Relaxed structures from a DFT study of interstitial Cr at the Frank partial of interstitial type in Si (Fd-3m)

They can include metastable forms and reference structures, such as a clean host or a free molecule. Learned potentials proposed many of the starting structures, and made any amorphous part.

The defect in the dipole's cell (CrSi624, net moment 4 μB), relaxed in r2SCAN:
625
Lattice="20.0514 -20.3168 -0.0005 20.2121 20.3168 -0.0013 0 0 15.3992" pbc="T T T"
Si 25.355 -12.398 0.017
Si 25.373 -10.057 0.049
Si 18.651 -9.763 0.018
Si 14.119 -9.167 0.006
Si 20.9 -9.01 0.034
Si 14.138 -6.775 0.04
Si 27.785 3 0.048
Si 23.301 5.947 0.025
Si 18.8 9.018 0.03
Si 21.044 9.778 0.005
Si 14.348 12.382 0.029
Si 16.624 12.949 -0.001
Si 27.656 -9.535 0.09
Si 27.664 -7.158 0.101
Si 20.93 -6.658 0.066
Si 29.946 -6.656 0.096
Si 23.21 -5.965 0.083
Si 16.373 -5.904 0.059
Si 23.253 -3.585 0.112
Si 16.384 -3.525 0.104
Si 25.541 -2.867 0.142
Si 11.805 -2.813 0.114
Si 18.66 -2.742 0.105
Si 18.669 -0.369 0.146
Si 20.919 0.387 0.114
Si 21.001 2.76 0.082
Si 16.446 3.597 0.116
Si 23.266 3.568 0.053
Si 16.493 5.972 0.084
Si 9.778 6.554 0.123
Si 18.769 6.668 0.057
Si 12.045 7.124 0.107
Si 12.047 9.5 0.092
Si 14.329 10.04 0.055
Si 29.953 -4.301 0.173
Si 25.374 -0.432 0.165
Si 14.162 2.883 0.151
Si 9.757 4.159 0.169
Si 14.175 0.464 0.262
Si 11.915 -0.299 0.418
Si 27.473 0.604 0.513
Si 8.309 -1.336 1.482
Si 6.022 -1.134 1.612
Si 33.726 -1.157 1.748
Si 5.957 1.127 1.668
Si 33.579 1.101 1.726
Si 31.257 1.272 1.681
Si 19.742 -19.148 1.781
Si 6.392 -4.761 1.847
Si 8.511 -3.632 1.843
Si 35.849 -1.959 1.793
Cr 29.311 -0.663 1.805
Si 3.847 1.957 1.758
Si 37.803 1.973 1.776
Si 22.137 16.013 1.845
Si 22.099 18.353 1.751
Si 19.952 19.159 1.778
Si 24.116 -16.06 1.88
Si 17.556 -16.001 1.861
Si 19.751 -15.204 1.872
Si 26.441 -13.254 1.941
Si 13.068 -13.224 1.879
Si 19.753 -12.873 1.906
Si 15.255 -12.243 1.899
Si 21.989 -12.142 1.922
Si 15.272 -9.883 1.929
Si 10.812 -9.562 1.893
Si 17.502 -9.024 1.946
Si 10.861 -7.187 1.888
Si 33.342 -4.76 1.93
Si 35.632 -4.262 1.893
Si 31.151 3.618 1.85
Si 26.608 3.835 1.918
Si 6.36 4.739 1.901
Si 33.285 4.758 1.855
Si 26.655 6.207 1.905
Si 28.832 7.253 1.88
Si 22.19 9.046 1.933
Si 28.886 9.622 1.885
Si 24.415 9.912 1.913
Si 17.714 12.148 1.924
Si 24.431 12.265 1.886
Si 19.945 12.885 1.9
Si 26.618 13.232 1.867
Si 19.944 15.216 1.868
Si 28.744 -10.45 2.02
Si 22.018 -9.805 1.956
Si 24.295 -9.175 1.974
Si 31.017 -7.54 2.033
Si 24.334 -6.808 1.999
Si 17.523 -6.662 1.981
Si 26.616 -6.178 2.018
Si 12.984 -6.031 1.968
Si 19.785 -5.886 1.993
Si 26.729 -3.765 2.029
Si 12.972 -3.596 2.029
Si 19.815 -3.523 2.027
Si 22.1 -2.785 2.035
Si 15.233 -2.741 2.038
Si 22.011 -0.408 2.044
Si 24.217 0.386 2.037
Si 17.586 2.795 2.044
Si 24.407 2.798 1.977
Si 19.869 3.534 2.016
Si 19.908 5.897 1.985
Si 13.11 6.193 2.036
Si 22.164 6.687 1.961
Si 15.388 6.816 2.008
Si 8.694 7.489 2.033
Si 15.415 9.178 1.98
Si 17.688 9.813 1.954
Si 10.966 10.41 2.023
Si 13.264 13.232 1.957
Si 29.043 -3.169 2.059
Si 17.564 0.419 2.098
Si 10.79 3.152 2.128
Si 13.07 3.789 2.069
Si 15.302 -0.346 2.161
Si 10.878 0.716 2.42
Si 27.484 0.757 3.122
Si 8.83 -0.066 3.345
Si 5.042 -1.922 3.558
Si 7.154 1.596 3.588
Si 34.633 1.92 3.63
Si 20.756 -18.342 3.707
Si 32.618 -1.632 3.721
Si 2.888 -1.154 3.667
Si 36.861 -1.151 3.708
Si 31.008 0.077 3.708
Si 2.844 1.157 3.682
Si 36.798 1.163 3.689
Si 18.946 18.353 3.707
Si 20.828 -16 3.792
Si 23.045 -15.262 3.807
Si 16.456 -15.235 3.788
Si 16.429 -12.911 3.819
Si 23.078 -12.948 3.843
Si 18.643 -12.099 3.833
Si 11.959 -10.224 3.819
Si 9.713 -6.536 3.805
Si 5.188 -4.211 3.763
Si 9.733 -4.147 3.791
Si 27.803 3.06 3.775
Si 7.443 3.881 3.822
Si 29.96 4.21 3.777
Si 34.497 4.217 3.773
Si 29.986 6.59 3.798
Si 32.125 7.73 3.803
Si 25.569 9.219 3.849
Si 27.74 10.264 3.817
Si 21.054 12.118 3.828
Si 27.788 12.625 3.798
Si 16.624 12.948 3.848
Si 23.264 12.932 3.81
Si 16.656 15.262 3.817
Si 23.23 15.251 3.775
Si 18.868 16.01 3.79
Si 25.358 -12.392 3.866
Si 25.378 -10.049 3.897
Si 18.657 -9.756 3.867
Si 27.662 -9.521 3.937
Si 14.121 -9.164 3.856
Si 20.908 -9.002 3.882
Si 27.672 -7.137 3.943
Si 14.141 -6.772 3.89
Si 20.944 -6.647 3.912
Si 16.376 -5.901 3.909
Si 23.23 -5.95 3.922
Si 32.265 -3.915 3.867
Si 23.302 -3.564 3.943
Si 25.611 -2.835 3.93
Si 25.492 -0.386 3.86
Si 21.021 2.757 3.944
Si 23.29 3.556 3.922
Si 23.314 5.936 3.889
Si 16.493 5.973 3.935
Si 18.77 6.669 3.91
Si 25.539 6.838 3.876
Si 18.799 9.019 3.881
Si 12.046 9.5 3.946
Si 21.044 9.778 3.859
Si 14.328 10.039 3.906
Si 14.349 12.38 3.88
Si 29.949 -6.6 3.975
Si 29.956 -4.222 3.994
Si 16.39 -3.522 3.955
Si 11.805 -2.814 3.966
Si 18.668 -2.74 3.957
Si 18.701 -0.367 4.02
Si 20.968 0.384 4.004
Si 14.162 2.886 4.003
Si 16.447 3.598 3.97
Si 9.756 4.16 4.02
Si 9.777 6.555 3.973
Si 12.044 7.124 3.959
Si 14.174 0.466 4.115
Si 28.893 -0.717 4.205
Si 11.914 -0.299 4.27
Si 8.304 -1.336 5.332
Si 6.017 -1.133 5.46
Si 5.951 1.127 5.518
Si 19.743 -19.145 5.629
Si 33.829 -1.133 5.62
Si 33.786 1.134 5.6
Si 31.526 1.41 5.561
Si 3.84 1.958 5.608
Si 37.805 1.976 5.626
Si 22.095 18.357 5.602
Si 19.948 19.161 5.631
Si 24.115 -16.059 5.729
Si 17.553 -15.998 5.71
Si 19.749 -15.204 5.72
Si 13.085 -13.199 5.729
Si 15.269 -12.227 5.748
Si 10.813 -9.572 5.745
Si 10.861 -7.194 5.739
Si 6.391 -4.76 5.697
Si 35.646 -4.265 5.748
Si 8.51 -3.631 5.693
Si 35.921 -1.97 5.655
Si 31.179 3.695 5.705
Si 33.306 4.794 5.706
Si 28.839 7.223 5.738
Si 28.888 9.601 5.74
Si 24.431 12.266 5.74
Si 26.617 13.233 5.719
Si 19.944 15.218 5.718
Si 22.135 16.017 5.695
Si 26.441 -13.252 5.79
Si 19.753 -12.872 5.755
Si 21.989 -12.143 5.771
Si 15.281 -9.87 5.778
Si 22.016 -9.807 5.804
Si 24.292 -9.179 5.823
Si 17.51 -9.015 5.795
Si 24.323 -6.814 5.848
Si 17.534 -6.653 5.828
Si 12.984 -6.034 5.819
Si 19.799 -5.875 5.84
Si 33.355 -4.762 5.783
Si 24.468 2.775 5.839
Si 26.72 3.626 5.817
Si 6.359 4.74 5.75
Si 19.911 5.896 5.836
Si 26.716 6.066 5.786
Si 22.17 6.681 5.815
Si 22.192 9.043 5.785
Si 15.414 9.179 5.831
Si 17.686 9.815 5.804
Si 24.415 9.913 5.771
Si 17.712 12.149 5.775
Si 19.943 12.887 5.75
Si 13.27 13.232 5.81
Si 28.744 -10.444 5.868
Si 31.021 -7.53 5.89
Si 26.603 -6.193 5.866
Si 26.651 -3.777 5.892
Si 12.973 -3.598 5.879
Si 19.841 -3.511 5.87
Si 22.14 -2.778 5.871
Si 15.234 -2.742 5.886
Si 22.191 -0.401 5.893
Si 24.485 0.383 5.89
Si 17.591 2.794 5.895
Si 19.877 3.532 5.869
Si 13.068 3.79 5.919
Si 13.108 6.194 5.886
Si 15.387 6.817 5.858
Si 8.694 7.494 5.882
Si 10.966 10.416 5.876
Si 28.968 -3.326 6.049
Si 15.303 -0.348 6.012
Si 17.567 0.418 5.951
Si 10.788 3.152 5.978
Si 10.874 0.716 6.27
Si 29.024 -0.974 6.513
Si 8.826 -0.065 7.194
Si 5.04 -1.92 7.408
Si 30.981 0.032 7.358
Si 7.149 1.597 7.438
Si 32.639 -1.624 7.536
Si 2.886 -1.152 7.518
Si 2.838 1.16 7.534
Si 34.718 1.944 7.53
Si 20.749 -18.342 7.564
Si 20.825 -16 7.642
Si 16.463 -15.226 7.641
Si 5.186 -4.209 7.612
Si 9.733 -4.149 7.639
Si 36.884 -1.15 7.583
Si 36.858 1.164 7.573
Si 34.506 4.234 7.632
Si 27.789 12.62 7.646
Si 23.229 15.256 7.624
Si 18.873 16.01 7.644
Si 18.963 18.352 7.574
Si 23.043 -15.262 7.657
Si 16.433 -12.905 7.672
Si 23.077 -12.949 7.693
Si 25.357 -12.393 7.716
Si 18.646 -12.097 7.684
Si 11.959 -10.233 7.672
Si 25.375 -10.05 7.748
Si 18.656 -9.757 7.717
Si 14.122 -9.166 7.706
Si 20.905 -9.007 7.732
Si 14.143 -6.774 7.739
Si 9.713 -6.539 7.654
Si 32.277 -3.906 7.708
Si 7.441 3.882 7.671
Si 29.962 4.175 7.653
Si 23.328 5.92 7.736
Si 29.983 6.564 7.66
Si 25.561 6.798 7.713
Si 32.123 7.718 7.657
Si 18.799 9.019 7.729
Si 25.58 9.192 7.688
Si 21.043 9.779 7.706
Si 27.742 10.256 7.665
Si 21.054 12.119 7.676
Si 14.35 12.38 7.734
Si 16.625 12.948 7.702
Si 23.262 12.937 7.657
Si 16.661 15.26 7.674
Si 27.66 -9.522 7.788
Si 27.667 -7.138 7.798
Si 20.936 -6.655 7.763
Si 23.216 -5.967 7.777
Si 16.38 -5.901 7.757
Si 23.264 -3.589 7.805
Si 16.397 -3.521 7.8
Si 25.553 -2.885 7.826
Si 11.804 -2.815 7.814
Si 18.679 -2.739 7.799
Si 18.738 -0.368 7.848
Si 21.027 0.378 7.823
Si 21.041 2.751 7.787
Si 27.905 2.821 7.753
Si 14.162 2.883 7.849
Si 23.316 3.539 7.77
Si 16.446 3.598 7.816
Si 16.493 5.972 7.783
Si 9.775 6.557 7.822
Si 18.769 6.669 7.757
Si 12.042 7.127 7.809
Si 12.045 9.504 7.799
Si 14.328 10.039 7.757
Si 29.953 -6.638 7.856
Si 29.98 -4.271 7.941
Si 25.554 -0.46 7.884
Si 9.754 4.161 7.869
Si 14.171 0.464 7.96
Si 11.911 -0.301 8.117
Si 27.815 0.289 8.106
Si 8.303 -1.336 9.18
Si 6.016 -1.132 9.31
Si 31.424 1.329 9.32
Si 5.948 1.128 9.369
Si 33.708 1.132 9.41
Si 19.759 -19.145 9.502
Si 6.391 -4.76 9.545
Si 8.509 -3.631 9.541
Si 35.892 -1.964 9.508
Si 33.792 -1.13 9.469
Si 3.836 1.957 9.461
Si 37.827 1.98 9.511
Si 22.137 16.02 9.545
Si 22.104 18.359 9.459
Si 19.96 19.162 9.494
Si 24.114 -16.06 9.579
Si 17.555 -15.995 9.564
Si 19.751 -15.203 9.573
Si 26.44 -13.253 9.641
Si 13.079 -13.213 9.582
Si 19.754 -12.872 9.607
Si 15.263 -12.235 9.6
Si 21.989 -12.143 9.622
Si 15.276 -9.877 9.629
Si 10.813 -9.575 9.595
Si 17.506 -9.02 9.645
Si 10.862 -7.196 9.588
Si 33.35 -4.757 9.632
Si 35.643 -4.263 9.6
Si 31.184 3.64 9.558
Si 6.358 4.739 9.6
Si 33.301 4.776 9.566
Si 26.716 6.051 9.64
Si 28.837 7.216 9.592
Si 22.192 9.041 9.628
Si 28.888 9.596 9.59
Si 24.417 9.909 9.603
Si 17.715 12.147 9.625
Si 24.431 12.263 9.579
Si 19.944 12.887 9.599
Si 26.617 13.232 9.565
Si 19.948 15.217 9.569
Si 28.743 -10.446 9.719
Si 22.014 -9.808 9.656
Si 24.291 -9.182 9.675
Si 24.317 -6.817 9.702
Si 17.527 -6.658 9.679
Si 26.599 -6.203 9.727
Si 12.985 -6.035 9.667
Si 19.791 -5.882 9.691
Si 12.975 -3.598 9.726
Si 19.825 -3.518 9.724
Si 22.114 -2.787 9.732
Si 15.237 -2.743 9.732
Si 17.592 2.793 9.737
Si 24.468 2.754 9.7
Si 19.877 3.529 9.706
Si 26.73 3.603 9.681
Si 19.912 5.894 9.679
Si 13.109 6.188 9.732
Si 22.17 6.68 9.653
Si 15.386 6.815 9.705
Si 8.693 7.492 9.732
Si 15.415 9.176 9.679
Si 17.687 9.813 9.653
Si 10.967 10.408 9.737
Si 13.267 13.235 9.661
Si 31.021 -7.54 9.765
Si 26.635 -3.793 9.757
Si 22.142 -0.409 9.768
Si 15.309 -0.348 9.849
Si 17.577 0.416 9.778
Si 24.414 0.356 9.792
Si 10.787 3.151 9.826
Si 13.068 3.786 9.765
Si 28.917 -3.174 9.854
Si 10.873 0.715 10.116
Si 28.814 -0.726 10.187
Si 8.827 -0.065 11.041
Si 30.851 0.034 11.161
Si 5.046 -1.92 11.261
Si 7.152 1.596 11.285
Si 20.759 -18.342 11.43
Si 32.551 -1.613 11.358
Si 2.893 -1.153 11.375
Si 36.868 -1.149 11.43
Si 2.846 1.158 11.395
Si 36.796 1.163 11.418
Si 34.632 1.922 11.368
Si 18.952 18.352 11.423
Si 20.828 -15.999 11.494
Si 23.045 -15.261 11.508
Si 16.457 -15.235 11.495
Si 16.427 -12.912 11.523
Si 23.078 -12.948 11.545
Si 18.64 -12.103 11.535
Si 11.958 -10.236 11.522
Si 9.713 -6.538 11.501
Si 5.188 -4.209 11.461
Si 9.733 -4.148 11.486
Si 7.441 3.881 11.521
Si 29.956 4.156 11.5
Si 34.499 4.219 11.488
Si 29.986 6.552 11.508
Si 25.544 6.821 11.543
Si 32.12 7.715 11.507
Si 25.572 9.208 11.527
Si 27.739 10.261 11.51
Si 21.054 12.119 11.524
Si 27.788 12.623 11.493
Si 23.261 12.939 11.499
Si 16.663 15.259 11.521
Si 23.23 15.256 11.471
Si 18.873 16.01 11.493
Si 25.358 -12.393 11.567
Si 25.376 -10.049 11.599
Si 18.651 -9.762 11.568
Si 27.662 -9.524 11.641
Si 14.119 -9.169 11.556
Si 20.9 -9.012 11.583
Si 14.139 -6.776 11.589
Si 20.928 -6.66 11.615
Si 23.208 -5.972 11.631
Si 16.375 -5.904 11.608
Si 32.257 -3.901 11.552
Si 21.021 2.754 11.633
Si 27.876 2.831 11.644
Si 23.292 3.548 11.607
Si 23.316 5.928 11.579
Si 16.492 5.971 11.63
Si 18.767 6.669 11.601
Si 18.798 9.019 11.576
Si 12.051 9.482 11.644
Si 21.042 9.779 11.55
Si 14.33 10.035 11.604
Si 14.354 12.376 11.579
Si 16.628 12.946 11.55
Si 27.661 -7.141 11.654
Si 29.929 -6.572 11.687
Si 23.249 -3.595 11.661
Si 16.388 -3.524 11.651
Si 25.536 -2.887 11.689
Si 11.805 -2.815 11.661
Si 18.665 -2.742 11.652
Si 18.699 -0.37 11.698
Si 20.967 0.38 11.672
Si 14.161 2.883 11.696
Si 16.444 3.597 11.66
Si 9.755 4.158 11.718
Si 9.776 6.553 11.671
Si 12.046 7.111 11.656
Si 29.939 -4.163 11.76
Si 25.508 -0.461 11.772
Si 14.172 0.463 11.802
Si 11.913 -0.301 11.961
Si 27.758 0.304 12.052
Si 8.31 -1.335 13.03
Si 6.024 -1.133 13.162
Si 5.96 1.127 13.221
Si 31.313 1.297 13.18
Si 19.73 -19.147 13.347
Si 35.851 -1.959 13.342
Si 33.734 -1.143 13.294
Si 33.618 1.118 13.262
Si 3.852 1.958 13.313
Si 22.099 18.355 13.308
Si 19.953 19.16 13.342
Si 24.116 -16.059 13.43
Si 17.554 -16.001 13.414
Si 19.75 -15.206 13.423
Si 13.072 -13.221 13.432
Si 15.257 -12.241 13.45
Si 10.811 -9.571 13.442
Si 10.86 -7.193 13.437
Si 6.393 -4.758 13.394
Si 35.638 -4.263 13.44
Si 8.512 -3.63 13.39
Si 37.786 1.972 13.354
Si 31.161 3.624 13.416
Si 33.288 4.764 13.418
Si 28.834 7.225 13.432
Si 28.887 9.603 13.435
Si 24.407 9.927 13.441
Si 24.427 12.276 13.423
Si 19.946 12.885 13.45
Si 26.617 13.236 13.412
Si 19.946 15.216 13.42
Si 22.137 16.014 13.396
Si 26.441 -13.254 13.491
Si 19.75 -12.875 13.457
Si 21.986 -12.146 13.472
Si 15.273 -9.881 13.479
Si 22.012 -9.811 13.506
Si 24.287 -9.185 13.526
Si 17.502 -9.024 13.496
Si 17.523 -6.662 13.53
Si 12.983 -6.034 13.517
Si 19.785 -5.886 13.543
Si 33.35 -4.764 13.469
Si 24.426 2.778 13.54
Si 26.666 3.69 13.496
Si 6.36 4.739 13.45
Si 19.903 5.898 13.527
Si 26.688 6.109 13.473
Si 22.159 6.688 13.497
Si 22.187 9.048 13.475
Si 15.416 9.177 13.53
Si 17.689 9.812 13.503
Si 17.716 12.147 13.476
Si 13.267 13.229 13.499
Si 28.744 -10.452 13.568
Si 31.022 -7.553 13.567
Si 24.312 -6.821 13.555
Si 26.593 -6.209 13.583
Si 26.62 -3.798 13.614
Si 12.971 -3.598 13.577
Si 19.815 -3.522 13.576
Si 22.101 -2.787 13.586
Si 15.231 -2.743 13.584
Si 22.073 -0.408 13.607
Si 17.549 0.418 13.628
Si 24.313 0.378 13.614
Si 17.581 2.794 13.586
Si 19.863 3.535 13.553
Si 13.07 3.785 13.617
Si 13.111 6.188 13.585
Si 15.389 6.815 13.556
Si 8.694 7.488 13.582
Si 10.968 10.399 13.56
Si 28.899 -3.181 13.748
Si 15.292 -0.348 13.7
Si 10.79 3.15 13.676
Si 10.881 0.714 13.967
Si 28.721 -0.725 14.236
Si 8.834 -0.067 14.894
Si 5.048 -1.923 15.109
Si 30.839 -0.044 15.063
Si 7.16 1.596 15.138
Si 32.547 -1.662 15.212
Si 2.895 -1.155 15.219
Si 2.847 1.157 15.235
Si 34.578 1.909 15.217
Si 20.759 -18.343 15.263
Si 20.828 -16.001 15.343
Si 16.455 -15.24 15.341
Si 5.19 -4.212 15.312
Si 9.733 -4.146 15.338
Si 36.842 -1.153 15.266
Si 36.756 1.159 15.265
Si 29.94 4.187 15.345
Si 34.497 4.211 15.332
Si 27.788 12.63 15.341
Si 23.232 15.25 15.324
Si 18.867 16.01 15.341
Si 18.933 18.353 15.265
Si 23.044 -15.263 15.357
Si 23.076 -12.951 15.394
Si 16.424 -12.916 15.371
Si 18.638 -12.104 15.384
Si 11.957 -10.229 15.37
Si 9.713 -6.534 15.351
Si 32.251 -3.949 15.39
Si 7.444 3.882 15.371
Si 29.982 6.576 15.355
Si 25.514 6.875 15.373
Si 32.119 7.723 15.355
Si 25.557 9.245 15.366
Si 27.738 10.27 15.356
Si 21.056 12.117 15.376
Si 23.266 12.931 15.355
Si 16.654 15.263 15.368
